Relaxed crystal structures

Cu2ZrTe3 (C2/m), relaxed in r2SCAN+rVV10:
{"group": "C2/m", "cell": {"a": 20.369, "b": 4.062, "c": 7.288, "beta": 98.76}, "sites": [["Cu", "4i", 0.0487, 0, 0.1485], ["Cu", "4i", 0.2859, 0, 0.5757], ["Zr", "4i", 0.3539, 0, 0.9493], ["Te", "4i", 0.0791, 0, 0.8173], ["Te", "4i", 0.2498, 0, 0.2204], ["Te", "4i", 0.4155, 0, 0.637]]}

BaCu2Te2 (I4/mmm), relaxed in r2SCAN+rVV10:
{"group": "I4/mmm", "cell": {"a": 4.246, "c": 14.061}, "sites": [["Ba", "2a", 0, 0, 0], ["Cu", "4d", 0, 0.5, 0.25], ["Te", "4e", 0, 0, 0.3623]]}

CuNbTe2 (P63mc), relaxed in r2SCAN+rVV10:
{"group": "P6_3mc", "cell": {"a": 3.822, "c": 14.492}, "sites": [["Nb", "2b", "1/3", "2/3", 0.25], ["Cu", "2b", "1/3", "2/3", 0.4588], ["Te", "2b", "1/3", "2/3", 0.63], ["Te", "2b", "1/3", "2/3", 0.8729]]}

CuTaTe2 (P21/m), relaxed in r2SCAN+rVV10:
{"group": "P2_1/m", "cell": {"a": 6.63, "b": 3.795, "c": 7.144, "beta": 93.77}, "sites": [["Ta", "2e", 0.8289, 0.25, 0.0118], ["Cu", "2e", 0.4164, 0.25, 0.564], ["Te", "2e", 0.0687, 0.25, 0.7106], ["Te", "2e", 0.4382, 0.25, 0.1981]]}

CuTaTe2 (P21/m), relaxed in r2SCAN+rVV10:
{"group": "P2_1/m", "cell": {"a": 6.679, "b": 3.821, "c": 7.264, "beta": 108.08}, "sites": [["Ta", "2e", 0.829, 0.25, 0.006], ["Cu", "2e", 0.6046, 0.25, 0.592], ["Te", "2e", 1.0096, 0.25, 0.7089], ["Te", "2e", 0.4933, 0.25, 0.2056]]}

Cu3PaTe4 (P-43m), relaxed in r2SCAN+rVV10:
{"group": "P-43m", "cell": {"a": 6.08}, "sites": [["Pa", "1a", 0, 0, 0], ["Cu", "3d", 0.5, 0, 0], ["Te", "4e", 0.2717, 0.2717, 0.2717]]}

Cu4TiTe4 (P-43m), relaxed in r2SCAN+rVV10:
{"group": "P-43m", "cell": {"a": 5.951}, "sites": [["Ti", "1a", 0, 0, 0], ["Cu", "3d", 0.5, 0, 0], ["Cu", "1b", 0.5, 0.5, 0.5], ["Te", "4e", 0.2536, 0.2536, 0.2536]]}

Cu3NbTe4 (P-43m), relaxed in r2SCANh:
{"group": "P-43m", "cell": {"a": 5.974}, "sites": [["Nb", "1a", 0, 0, 0], ["Cu", "3d", 0.5, 0, 0], ["Te", "4e", 0.2552, 0.2552, 0.2552]]}
